Crystal record: Lu2AlAs3 (P-6m2)

This crystal was derived from Y2GaAs3 (P-6m2; itself a randomly generated crystal) by replacing Ga by Al, then replacing Y by Lu.

Method
VASP relaxed the cell in PBEsol, with PBE PAW potentials (Al, As, Lu_3), a 450 eV cutoff, Gaussian smearing of 0.1 eV. A copy was also relaxed with the machine-learned potential PET-MAD-S 1.6.

Computing times, on virtual CPUs of a shared server
Method | k-points | One run
PBEsol (VASP) | 12×12×4 | 1.8 min on 1 CPU
r2SCAN (VASP) | 12×12×4 | 6.9 min on 1 CPU
PET-MAD-S 1.6 | n/a | under 1 s on 1 CPU
One run is the wall time to compute the 6-atom cell from scratch, at fixed geometry with those k-points, plus any analysis of its bands, orbitals and charges, which differs between methods.

A machine-learned potential finds that this structure, once disturbed, distorts and gains at least 93 meV per atom. The density of states is a broadened average over interpolated bands, and can be 20% or more from the value at the Fermi level itself.

Structure
{"space_group": "P-6m2 (No. 187)", "abc_angstrom": [3.868, 3.868, 9.902], "angles": [90, 90, 120], "sites": [["Al", "1f", 0.6667, 0.3333, 0.5], ["As", "1a", 0, 0, 0], ["As", "2h", 0.3333, 0.6667, 0.3447], ["Lu", "2i", 0.6667, 0.3333, 0.1742]]}

Properties
Formation energy (eV/atom): PBEsol gives −0.900, PET-MAD-S 1.6 gives −1.031
Volume per atom (Å³): PBEsol gives 21.38, PET-MAD-S 1.6 gives 21.82
Density of states at E_F (states/eV per atom): PBEsol gives 0.18

It has no band gap in PBEsol, and the states at the Fermi level are mainly As p and Lu d.

Stability
At 0 K, PET-MAD-S 1.6 finds it unstable against strain.